Relaxed structures from a DFT study of acetic acid adsorbed on α-cristobalite SiO2(101) with 2.4 OSiMe3 and 2.4 OH per nm²

They can include metastable forms and reference structures, such as a clean host or a free molecule. Learned potentials proposed many of the starting structures, and made any amorphous part.

A slab (C14H52O66Si36), relaxed in r2SCAN+rVV10 with the first 40 atoms held:
168
Lattice="12.8567 0 0 -2.0524 12.6918 0 0 0 33" pbc="T T F"
H 7.08 2.814 5
H 3.353 5.987 5
H -0.375 9.16 5
H 8.755 12.333 5
H 1.73 0.184 5.474
H 10.859 3.357 5.474
H 7.132 6.53 5.474
H 3.405 9.703 5.474
O 5.86 1.102 6.332
O 2.133 4.275 6.332
O 11.262 7.448 6.332
O 7.535 10.621 6.332
Si 6.589 2.542 6.355
Si 2.862 5.715 6.355
Si -0.866 8.888 6.355
Si 8.264 12.061 6.355
Si 2.254 0.294 6.843
O 9.267 0.518 6.773
Si 11.383 3.467 6.843
O 5.539 3.691 6.773
Si 7.656 6.64 6.843
O 1.812 6.864 6.773
Si 3.929 9.813 6.843
O 10.941 10.037 6.773
O 0 2.816 6.898
O 9.129 5.989 6.898
O 5.402 9.162 6.898
O 1.675 12.335 6.898
Si 5.232 0.017 7.345
O 2.383 1.84 7.29
Si 1.505 3.19 7.345
O 11.512 5.013 7.29
Si 10.634 6.363 7.345
O 7.785 8.186 7.29
Si 6.907 9.536 7.345
O 4.058 11.358 7.29
O 7.806 2.577 7.414
O 4.078 5.75 7.414
O 0.351 8.923 7.414
O 9.48 12.096 7.414
Si 9.104 1.724 7.831
Si 5.376 4.89 7.846
Si 1.651 8.066 7.844
O 10.412 2.671 7.866
O 6.681 5.842 7.866
O 2.954 9.02 7.866
Si 10.776 11.236 7.851
O -0.772 12.187 7.866
O 5.287 0.646 8.83
O 1.549 3.808 8.842
O 10.683 6.989 8.835
O 6.911 10.142 8.854
O 8.872 1.134 9.306
O 5.169 4.276 9.324
O 1.457 7.473 9.331
O 10.558 10.651 9.341
O 9.523 5.101 10.208
O 2.071 11.451 10.222
Si 4.814 0.222 10.309
O 0.448 1.909 10.253
Si 1.097 3.387 10.334
Si 10.204 6.565 10.318
O 5.824 8.253 10.291
Si 6.467 9.733 10.36
O 11.068 0.584 10.663
Si 9.579 1.192 10.75
O 3.705 1.267 10.838
O 7.335 3.725 10.763
Si 5.837 4.33 10.795
O 3.6 6.938 10.811
Si 2.107 7.54 10.809
O -0.152 10.114 10.776
Si -1.657 10.697 10.824
O -0.009 4.422 10.894
O 9.115 7.622 10.861
O 5.381 10.777 10.952
O 6.056 0.254 11.331
Si 12.53 0.912 11.27
O 9.688 2.708 11.315
Si 8.833 4.079 11.26
O 5.936 5.85 11.33
O 11.455 6.58 11.337
Si 5.101 7.242 11.334
Si 1.349 10.445 11.26
O 2.347 3.436 11.356
O 2.163 9.066 11.35
O 7.736 9.784 11.359
O -1.565 12.214 11.389
O 8.682 0.302 11.734
Si 3.598 2.533 11.841
O 4.937 3.436 11.793
Si -0.13 5.724 11.849
O 1.197 6.642 11.783
O 10.314 9.79 11.82
Si 8.974 8.882 11.87
Si 5.283 12.108 11.864
O 12.455 1.544 12.76
O 8.874 4.698 12.761
O 5.173 7.844 12.819
O 1.353 11.135 12.755
H 1.047 12.05 12.812
H 12.085 2.426 12.864
H 8.342 5.48 12.937
O 3.366 1.951 13.324
H 4.391 8.118 13.333
H 7.539 2.305 13.396
O -0.316 5.255 13.377
O 8.743 8.338 13.359
O 5.127 11.832 13.444
H 0.065 8.246 13.711
H 11.168 8.086 13.862
H 5.953 1.846 14.003
H 6.593 6.253 14.131
H 3.533 4.913 14.219
H 6.091 9.636 14.21
H 7.971 12.156 14.159
H 9.912 1.21 14.295
C 7.014 1.877 14.252
O 3.068 8.658 14.264
H 1.776 10.558 14.305
C -0.742 7.906 14.369
H 0.785 3.314 14.532
Si 7.684 0.183 14.653
C 9.554 0.271 14.725
H 5.022 4.099 14.701
Si -0.437 6.119 14.799
Si 8.01 8.165 14.834
Si 3.122 2.547 14.864
C 3.962 4.209 14.938
H 0.855 1.618 14.999
H 8.017 5.661 15.029
C 7.273 6.457 14.962
H 7.153 2.567 15.09
C 6.71 9.458 15.087
C 1.293 2.602 15.182
H 10.143 5.247 15.207
H 1.978 6.492 15.168
O 1.988 10.341 15.249
H -0.713 8.535 15.262
C 2.762 9.265 15.274
H 7.177 10.399 15.38
H 9.921 0.216 15.754
C 11.088 5.24 15.753
C 1.157 6.081 15.758
H 3.586 0.329 15.874
H 11.387 4.194 15.872
H 3.882 4.662 15.929
H 6.671 6.403 15.875
H 6.055 9.146 15.905
C 3.881 1.362 16.077
H 4.969 1.406 16.075
H 1.437 5.086 16.097
H 9.766 9.393 16.063
H 1.089 2.874 16.221
H 10.05 7.655 16.191
C 9.279 8.421 16.174
H 3.883 11.973 16.165
C 4.935 12.244 16.262
H 1.034 6.711 16.644
H 3.701 7.933 16.643
H 5.488 11.372 16.614
C 3.193 8.892 16.657
H 10.923 5.653 16.75
H 7.064 0.325 17.031
H 3.86 9.666 17.04
H 3.541 1.605 17.088
H 8.775 8.413 17.145
H 2.328 8.857 17.319

A slab (C14H52O66Si36), relaxed in r2SCAN+rVV10 with the first 40 atoms held:
168
Lattice="12.8567 0 0 -2.0524 12.6918 0 0 0 33" pbc="T T F"
H 7.08 2.814 5
H 3.353 5.987 5
H -0.375 9.16 5
H 8.755 12.333 5
H 1.73 0.184 5.474
H 10.859 3.357 5.474
H 7.132 6.53 5.474
H 3.405 9.703 5.474
O 5.86 1.102 6.332
O 2.133 4.275 6.332
O 11.262 7.448 6.332
O 7.535 10.621 6.332
Si 6.589 2.542 6.355
Si 2.862 5.715 6.355
Si -0.866 8.888 6.355
Si 8.264 12.061 6.355
Si 2.254 0.294 6.843
O 9.267 0.518 6.773
Si 11.383 3.467 6.843
O 5.539 3.691 6.773
Si 7.656 6.64 6.843
O 1.812 6.864 6.773
Si 3.929 9.813 6.843
O 10.941 10.037 6.773
O 0 2.816 6.898
O 9.129 5.989 6.898
O 5.402 9.162 6.898
O 1.675 12.335 6.898
Si 5.232 0.017 7.345
O 2.383 1.84 7.29
Si 1.505 3.19 7.345
O 11.512 5.013 7.29
Si 10.634 6.363 7.345
O 7.785 8.186 7.29
Si 6.907 9.536 7.345
O 4.058 11.358 7.29
O 7.806 2.577 7.414
O 4.078 5.75 7.414
O 0.351 8.923 7.414
O 9.48 12.096 7.414
Si 9.103 1.721 7.838
Si 1.648 8.068 7.834
Si 10.78 11.238 7.846
O 10.411 2.67 7.866
Si 5.376 4.889 7.851
O 6.679 5.846 7.867
O 2.955 9.018 7.866
O -0.773 12.193 7.865
O 5.277 0.667 8.823
O 1.543 3.821 8.839
O 10.67 6.975 8.837
O 6.922 10.151 8.848
O 8.886 1.117 9.314
O 5.198 4.282 9.343
O 1.427 7.467 9.309
O 10.596 10.649 9.336
O 2.147 11.458 10.236
Si 4.85 0.244 10.318
O 0.442 1.932 10.251
Si 1.091 3.408 10.334
O 9.548 5.117 10.306
Si 10.225 6.582 10.341
O 5.879 8.281 10.346
Si 6.526 9.762 10.367
O 3.643 6.928 10.646
O 11.091 0.571 10.669
Si 2.15 7.526 10.746
O -0.07 10.13 10.748
Si 9.605 1.195 10.756
O 7.343 3.75 10.843
Si 5.848 4.347 10.821
Si -1.576 10.707 10.799
O 3.75 1.284 10.882
O -0.002 4.442 10.918
O 9.151 7.663 10.864
O 5.428 10.79 10.968
O 6.13 0.31 11.292
Si 12.557 0.906 11.26
O 9.716 2.713 11.292
O 2.352 3.444 11.344
O 11.516 6.643 11.31
Si 5.087 7.249 11.304
O 2.263 9.045 11.295
O 7.814 9.844 11.333
Si 1.433 10.429 11.264
Si 8.853 4.088 11.351
O 5.902 5.858 11.391
O -1.497 12.231 11.354
O 8.73 0.314 11.778
O 4.926 3.472 11.844
Si -0.092 5.771 11.843
O 1.272 6.637 11.754
O 10.402 9.815 11.805
Si 3.58 2.546 11.876
Si 9.046 8.93 11.857
Si 5.32 12.137 11.861
O 12.498 1.507 12.767
O 8.923 4.657 12.848
O 4.95 7.812 12.822
O 1.49 11.007 12.777
H 12.079 2.364 12.897
H 4.615 8.707 12.938
H 0.954 11.776 12.991
H 8.147 4.981 13.339
O 3.334 2.041 13.375
O -0.277 5.374 13.388
O 8.809 8.438 13.361
O 5.084 11.792 13.414
H 7.381 2.193 13.523
H 5.085 4.369 13.511
H 0.067 8.5 13.628
H 5.689 1.843 13.901
H 11.242 8.077 13.96
H -0.693 12.438 14.14
C 6.705 1.801 14.289
H 1.002 3.586 14.271
O 4.766 4.83 14.313
H 9.283 11.382 14.255
H 2.318 6.839 14.39
C -0.602 8.046 14.364
H 6.372 10.107 14.366
O 6.907 5.488 14.49
H 9.648 0.527 14.595
Si 7.226 0.079 14.765
Si 2.608 1.773 14.845
Si -0.06 6.308 14.756
H 10.643 10.399 14.79
C 5.765 5.486 14.902
H 6.231 8.429 14.875
Si 8.573 9.077 14.873
C 2.045 0.001 14.955
C 9.595 10.633 14.987
H 0.798 11.958 15.001
H 6.772 2.476 15.146
C 1.131 2.875 15.086
C 6.751 9.367 15.071
H 0.217 2.284 15.158
C 1.747 6.393 15.21
H -0.568 8.675 15.258
C 8.973 0.203 15.392
H 2.198 5.427 15.434
H 10.732 5.409 15.74
H 3.04 11.887 15.653
H 7.302 11.962 15.801
H 8.676 6.854 15.91
H 4.567 6.951 15.853
H -0.587 12.586 15.877
H 1.24 3.443 16.011
H 9.534 11.094 15.976
C 4.068 11.948 16.015
C 11.766 5.503 16.077
C 5.309 6.201 16.133
H 1.867 7.037 16.087
C 9.101 7.832 16.146
H 6.504 9.695 16.084
H 9.015 0.959 16.182
H 4.718 1.51 16.166
C 3.831 2.138 16.2
H 4.148 3.181 16.151
H 10.182 7.73 16.21
H 4.415 10.927 16.187
H -0.721 4.502 16.299
H 6.153 6.67 16.628
H 4.813 5.498 16.805
H 11.768 6.078 17.006
H 4.064 12.467 16.976
H 8.736 8.134 17.132
H 3.341 1.978 17.165

A slab (C14H52O66Si36), relaxed in r2SCAN+rVV10 with the first 40 atoms held:
168
Lattice="12.8567 0 0 -2.0524 12.6918 0 0 0 33" pbc="T T F"
H 7.08 2.814 5
H 3.353 5.987 5
H -0.375 9.16 5
H 8.755 12.333 5
H 1.73 0.184 5.474
H 10.859 3.357 5.474
H 7.132 6.53 5.474
H 3.405 9.703 5.474
O 5.86 1.102 6.332
O 2.133 4.275 6.332
O 11.262 7.448 6.332
O 7.535 10.621 6.332
Si 6.589 2.542 6.355
Si 2.862 5.715 6.355
Si -0.866 8.888 6.355
Si 8.264 12.061 6.355
Si 2.254 0.294 6.843
O 9.267 0.518 6.773
Si 11.383 3.467 6.843
O 5.539 3.691 6.773
Si 7.656 6.64 6.843
O 1.812 6.864 6.773
Si 3.929 9.813 6.843
O 10.941 10.037 6.773
O 0 2.816 6.898
O 9.129 5.989 6.898
O 5.402 9.162 6.898
O 1.675 12.335 6.898
Si 5.232 0.017 7.345
O 2.383 1.84 7.29
Si 1.505 3.19 7.345
O 11.512 5.013 7.29
Si 10.634 6.363 7.345
O 7.785 8.186 7.29
Si 6.907 9.536 7.345
O 4.058 11.358 7.29
O 7.806 2.577 7.414
O 4.078 5.75 7.414
O 0.351 8.923 7.414
O 9.48 12.096 7.414
Si 9.106 1.719 7.847
Si 5.374 4.892 7.847
Si 1.648 8.071 7.834
Si 10.777 11.235 7.847
O 10.408 2.676 7.866
O 6.682 5.842 7.867
O 2.958 9.015 7.865
O -0.774 12.188 7.865
O 5.286 0.638 8.838
O 10.691 6.993 8.831
O 6.96 10.151 8.841
O 1.497 3.799 8.853
O 8.926 1.122 9.334
O 5.155 4.306 9.335
O 1.408 7.498 9.317
O 10.57 10.618 9.323
O 2.075 11.43 10.205
Si 4.81 0.201 10.317
O 0.434 1.917 10.322
O 9.574 5.104 10.252
Si 10.244 6.575 10.319
O 5.874 8.241 10.261
Si 6.508 9.726 10.329
Si 1.079 3.395 10.368
O 3.616 6.952 10.631
O 7.328 3.796 10.737
O 11.069 0.598 10.832
Si 9.571 1.186 10.816
Si 5.815 4.349 10.808
Si 2.127 7.552 10.756
O -0.12 10.06 10.754
Si -1.614 10.676 10.792
O 3.709 1.243 10.869
O 9.125 7.608 10.855
O 5.393 10.759 10.869
O 0.006 4.438 10.986
O 6.056 0.215 11.344
O 2.381 3.454 11.324
Si 8.819 4.099 11.266
O 11.499 6.625 11.326
Si 5.072 7.254 11.263
O 2.223 9.06 11.349
Si 1.368 10.432 11.269
O -1.502 12.195 11.318
Si 12.573 0.894 11.36
O 9.615 2.711 11.358
O 5.872 5.858 11.396
O 7.755 9.785 11.352
O 8.655 0.28 11.78
Si 3.597 2.529 11.844
O 4.959 3.405 11.792
O 1.262 6.647 11.757
Si 9.004 8.883 11.845
O 10.34 9.788 11.794
Si 5.281 12.049 11.841
Si -0.095 5.778 11.884
O 8.791 4.764 12.772
H 8.497 5.682 12.837
O 4.964 7.875 12.756
O 1.378 11.087 12.757
O -0.203 1.469 12.854
H 4.581 8.751 12.861
H 0.961 11.949 12.865
O 3.345 2.006 13.344
O 8.755 8.312 13.331
H 11.865 1.742 13.358
H -0.017 8.661 13.404
O 5.105 11.539 13.357
O -0.279 5.512 13.463
H 5.73 1.603 13.833
H 7.484 1.796 13.794
H 11.207 8.217 13.886
H 8.766 11.318 14.128
O 10.473 2.239 14.23
H 3.984 4.941 14.191
H 2.428 7.002 14.167
C -0.615 8.252 14.222
H 9.13 4.097 14.327
C 6.644 1.436 14.399
H 0.914 3.716 14.388
H 6.101 9.617 14.496
H 10.299 10.573 14.58
H 5.296 3.896 14.719
Si 0.034 6.579 14.715
Si 8.468 8.956 14.845
Si 4.903 12.337 14.806
Si 3.153 2.688 14.853
C 4.264 4.184 14.927
C 9.244 10.651 14.852
H 6.25 7.925 14.96
H 0.795 2.131 15.139
C 1.361 3.065 15.138
C 1.853 6.75 15.06
C 6.638 8.929 15.149
H -0.543 8.96 15.053
H 2.631 11.398 15.095
H 9.335 0.084 15.279
H 6.615 2.053 15.3
C 10.155 2.809 15.258
O 9.334 3.852 15.265
H 2.275 5.845 15.493
H 3.885 10.342 15.74
C 3.559 11.384 15.667
H 1.996 7.56 15.783
H 9.18 11.126 15.833
C 6.452 12.341 15.836
H 4.238 4.657 15.912
H 3.088 0.499 15.999
H 8.963 6.81 15.975
H 1.25 3.531 16.121
H 11.04 5.595 16.073
C 9.248 7.856 16.122
H 10.334 7.913 16.124
H 4.683 1.228 16.196
C 3.618 1.442 16.154
C -0.779 5.883 16.238
H 6.413 9.185 16.187
H 6.752 11.361 16.198
H 11.086 1.443 16.599
C 10.634 2.43 16.623
H -0.225 5.003 16.569
H 8.321 0.285 16.709
H 3.356 11.741 16.678
H 11.378 3.163 16.941
H 3.315 1.829 17.131
H -0.755 6.61 17.054
H 8.896 8.15 17.114
H 9.814 2.466 17.339

A slab (C14H52O66Si36), relaxed in r2SCAN+rVV10 with the first 40 atoms held:
168
Lattice="12.8567 0 0 -2.0524 12.6918 0 0 0 33" pbc="T T F"
H 7.08 2.814 5
H 3.353 5.987 5
H -0.375 9.16 5
H 8.755 12.333 5
H 1.73 0.184 5.474
H 10.859 3.357 5.474
H 7.132 6.53 5.474
H 3.405 9.703 5.474
O 5.86 1.102 6.332
O 2.133 4.275 6.332
O 11.262 7.448 6.332
O 7.535 10.621 6.332
Si 6.589 2.542 6.355
Si 2.862 5.715 6.355
Si -0.866 8.888 6.355
Si 8.264 12.061 6.355
Si 2.254 0.294 6.843
O 9.267 0.518 6.773
Si 11.383 3.467 6.843
O 5.539 3.691 6.773
Si 7.656 6.64 6.843
O 1.812 6.864 6.773
Si 3.929 9.813 6.843
O 10.941 10.037 6.773
O 0 2.816 6.898
O 9.129 5.989 6.898
O 5.402 9.162 6.898
O 1.675 12.335 6.898
Si 5.232 0.017 7.345
O 2.383 1.84 7.29
Si 1.505 3.19 7.345
O 11.512 5.013 7.29
Si 10.634 6.363 7.345
O 7.785 8.186 7.29
Si 6.907 9.536 7.345
O 4.058 11.358 7.29
O 7.806 2.577 7.414
O 4.078 5.75 7.414
O 0.351 8.923 7.414
O 9.48 12.096 7.414
Si 9.103 1.723 7.832
Si 5.377 4.892 7.846
Si 1.648 8.067 7.839
O 10.411 2.671 7.866
O 6.682 5.846 7.866
O 2.957 9.014 7.866
Si 10.78 11.234 7.855
O -0.776 12.193 7.865
O 5.267 0.635 8.835
O 1.54 3.809 8.843
O 10.673 7.002 8.83
O 6.927 10.158 8.845
O 8.87 1.129 9.307
O 5.183 4.301 9.335
O 1.424 7.473 9.32
O 10.615 10.627 9.346
O 9.573 5.093 10.219
O 2.09 11.435 10.246
Si 4.81 0.215 10.328
O 0.467 1.91 10.28
Si 1.114 3.389 10.343
Si 10.229 6.569 10.318
O 5.831 8.256 10.255
Si 6.479 9.735 10.338
O 11.079 0.587 10.647
Si 9.585 1.179 10.747
O 3.613 6.912 10.689
O 7.359 3.769 10.762
Si 5.852 4.345 10.805
Si 2.123 7.527 10.771
Si -1.616 10.682 10.84
O 3.726 1.28 10.863
O 0.002 4.413 10.92
O 9.129 7.602 10.893
O -0.113 10.098 10.884
O 5.38 10.756 10.941
O 6.093 0.27 11.305
Si 12.536 0.904 11.273
O 9.687 2.692 11.319
O 2.378 3.456 11.342
Si 8.863 4.079 11.265
O 11.502 6.609 11.307
Si 5.085 7.24 11.27
O 2.223 9.035 11.344
O 7.742 9.775 11.341
Si 1.41 10.444 11.336
O 5.925 5.864 11.374
O -1.57 12.204 11.386
O 8.709 0.271 11.739
O 4.968 3.44 11.797
Si -0.104 5.737 11.843
O 1.245 6.624 11.773
O 10.319 9.787 11.826
Si 5.292 12.1 11.844
Si 3.618 2.547 11.856
Si 8.977 8.882 11.873
O 1.538 11.208 12.739
O 12.439 1.507 12.779
O 8.924 4.687 12.768
O 5.036 7.848 12.776
H 12.077 2.392 12.891
H 8.412 5.481 12.949
H 4.63 8.713 12.896
O 3.38 2.061 13.366
O -0.318 5.322 13.383
O 8.706 8.374 13.37
O 5.121 11.742 13.403
H 7.605 2.185 13.553
H -0.16 8.416 13.574
H 1.314 10.88 13.631
H 10.997 8.013 13.845
H -0.706 12.336 13.895
H 5.935 1.785 13.954
H -1.648 10.864 14.049
H 9.867 0.504 14.24
H 3.734 5.05 14.156
H 6.705 6.115 14.17
H 6.359 9.919 14.238
C 6.961 1.754 14.324
C -0.867 7.981 14.287
H 0.872 3.567 14.448
C -1.221 11.699 14.613
Si 7.496 0.015 14.73
H 5.159 4.143 14.663
H 2.082 6.813 14.718
Si -0.323 6.266 14.757
Si 7.982 8.127 14.84
Si 3.171 2.729 14.869
C 4.109 4.339 14.897
H 8.203 5.617 15
C 7.406 6.361 14.973
C 9.331 0.05 15.077
H 0.862 1.928 15.089
C 6.514 9.243 15.078
H 10.831 12.241 15.104
H 7.032 2.406 15.199
C 1.346 2.903 15.172
H -0.868 8.615 15.175
H 5.601 8.659 15.203
O 0.863 10.711 15.302
H 7.703 11.752 15.251
H 10.377 5.343 15.52
C 1.385 6.443 15.473
C -0.24 11.145 15.582
H 3.549 0.536 15.947
H 4.069 4.827 15.874
C 11.383 5.405 15.938
H 1.787 5.519 15.883
H 6.844 6.262 15.907
H 3.428 11.85 15.854
H 9.528 0.659 15.964
H 6.652 9.85 15.973
H 11.73 4.384 16.11
H 9.62 9.518 16.08
C 4.474 11.977 16.139
C 3.848 1.566 16.153
H 4.935 1.588 16.204
H 1.151 3.291 16.175
H 10.05 7.808 16.208
C 9.216 8.507 16.183
H 1.354 7.185 16.277
H 4.86 10.996 16.417
O -0.683 11.133 16.849
H 11.325 5.907 16.906
H 4.508 12.617 17.024
H 3.458 1.836 17.138
H 8.708 8.456 17.151
H 0.023 10.742 17.386

A slab (C14H52O66Si36), relaxed in r2SCAN+rVV10 with the first 40 atoms held:
168
Lattice="12.8567 0 0 -2.0524 12.6918 0 0 0 33" pbc="T T F"
H 7.08 2.814 5
H 3.353 5.987 5
H -0.375 9.16 5
H 8.755 12.333 5
H 1.73 0.184 5.474
H 10.859 3.357 5.474
H 7.132 6.53 5.474
H 3.405 9.703 5.474
O 5.86 1.102 6.332
O 2.133 4.275 6.332
O 11.262 7.448 6.332
O 7.535 10.621 6.332
Si 6.589 2.542 6.355
Si 2.862 5.715 6.355
Si -0.866 8.888 6.355
Si 8.264 12.061 6.355
Si 2.254 0.294 6.843
O 9.267 0.518 6.773
Si 11.383 3.467 6.843
O 5.539 3.691 6.773
Si 7.656 6.64 6.843
O 1.812 6.864 6.773
Si 3.929 9.813 6.843
O 10.941 10.037 6.773
O 0 2.816 6.898
O 9.129 5.989 6.898
O 5.402 9.162 6.898
O 1.675 12.335 6.898
Si 5.232 0.017 7.345
O 2.383 1.84 7.29
Si 1.505 3.19 7.345
O 11.512 5.013 7.29
Si 10.634 6.363 7.345
O 7.785 8.186 7.29
Si 6.907 9.536 7.345
O 4.058 11.358 7.29
O 7.806 2.577 7.414
O 4.078 5.75 7.414
O 0.351 8.923 7.414
O 9.48 12.096 7.414
Si 9.103 1.721 7.838
Si 5.376 4.891 7.849
Si 1.649 8.07 7.838
O 10.41 2.67 7.866
O 6.681 5.844 7.866
O 2.958 9.016 7.865
Si 10.778 11.236 7.851
O -0.773 12.19 7.865
O 5.28 0.633 8.838
O 1.505 3.804 8.85
O 10.675 6.996 8.828
O 6.949 10.148 8.847
O 8.882 1.12 9.314
O 5.18 4.298 9.337
O 1.434 7.49 9.323
O 10.586 10.641 9.341
O 9.611 5.058 10.226
O 2.145 11.391 10.239
Si 4.853 0.176 10.324
O 0.49 1.875 10.298
Si 10.255 6.539 10.316
O 5.91 8.21 10.261
Si 6.531 9.7 10.342
Si 1.116 3.362 10.357
O 11.095 0.573 10.655
O 7.37 3.764 10.735
O 3.649 6.951 10.66
Si 9.596 1.154 10.758
Si 5.858 4.319 10.806
Si 2.146 7.52 10.768
O -0.097 10.103 10.765
Si -1.607 10.67 10.817
O 3.741 1.196 10.899
O 9.147 7.556 10.9
O 5.415 10.706 10.939
O 0.013 4.35 11.014
O 6.129 0.221 11.307
Si 12.55 0.875 11.294
O 9.676 2.663 11.341
O 2.422 3.424 11.303
Si 8.869 4.059 11.267
O 11.547 6.588 11.275
Si 5.116 7.229 11.275
O 7.794 9.751 11.345
Si 1.397 10.419 11.302
O 5.905 5.825 11.405
O 2.199 9.016 11.39
O -1.548 12.177 11.406
O 8.734 0.226 11.748
O 1.301 6.557 11.736
Si 3.633 2.503 11.846
O 4.996 3.371 11.784
O 10.372 9.74 11.799
Si -0.078 5.725 11.867
Si 9.028 8.848 11.87
Si 5.327 12.043 11.852
O 12.452 1.474 12.799
O 8.902 4.665 12.77
O 5.054 7.852 12.773
O 1.419 11.069 12.79
H 12.048 2.338 12.92
H 8.492 5.519 12.933
H 4.698 8.74 12.88
H 1.082 11.965 12.897
H -0.107 8.4 13.063
O 3.351 1.999 13.346
O -0.3 5.448 13.436
O 8.783 8.334 13.366
O 5.136 11.644 13.395
H 7.415 2.062 13.619
H 5.731 1.617 13.903
H 11.259 8.361 13.998
C -0.519 8.228 14.059
H 3.912 4.936 14.212
C 6.729 1.605 14.339
H 0.919 3.686 14.361
H 2.386 6.82 14.353
H 6.649 10.034 14.446
H 9.726 0.285 14.489
H 7.049 6.067 14.591
H 10.882 10.5 14.615
H 5.249 3.917 14.735
Si -0.058 6.54 14.688
H -0.107 9.01 14.7
H 9.174 10.96 14.668
Si 5.257 12.584 14.776
Si 3.136 2.665 14.861
C 4.212 4.185 14.946
Si 8.232 8.188 14.912
H 0.77 2.066 15.043
H 5.828 8.576 14.99
C 1.328 3.003 15.106
H 8.71 5.733 15.117
C 6.706 9.203 15.149
H 6.729 2.245 15.225
C 7.861 6.405 15.243
C 1.73 6.592 15.197
C 9.072 0.065 15.338
C 10.083 10.855 15.262
H 2.068 5.664 15.653
H 3.177 11.596 15.669
H 10.341 11.84 15.652
H 3.156 0.439 15.924
H 4.178 4.657 15.931
H 10.694 6.144 15.932
H 1.858 7.39 15.935
O 9.449 8.604 15.941
H 7.415 11.892 15.867
H 9.137 0.92 16.018
C 4.199 11.713 16.033
C 3.636 1.4 16.127
H 1.15 3.436 16.094
C 11.753 5.962 16.109
H 4.711 1.237 16.167
H 6.674 9.609 16.159
H 4.603 10.716 16.219
H 11.898 4.892 16.279
H 7.504 6.296 16.271
C 9.858 9.886 16.408
H -0.962 9.213 16.652
H -0.832 6.49 17.026
H 4.165 12.244 16.987
H 3.309 1.726 17.118
C 11.103 9.663 17.248
O 8.833 10.45 17.213
H -1.405 10.612 17.656
H 8.738 9.885 17.987
H 10.871 8.982 18.071
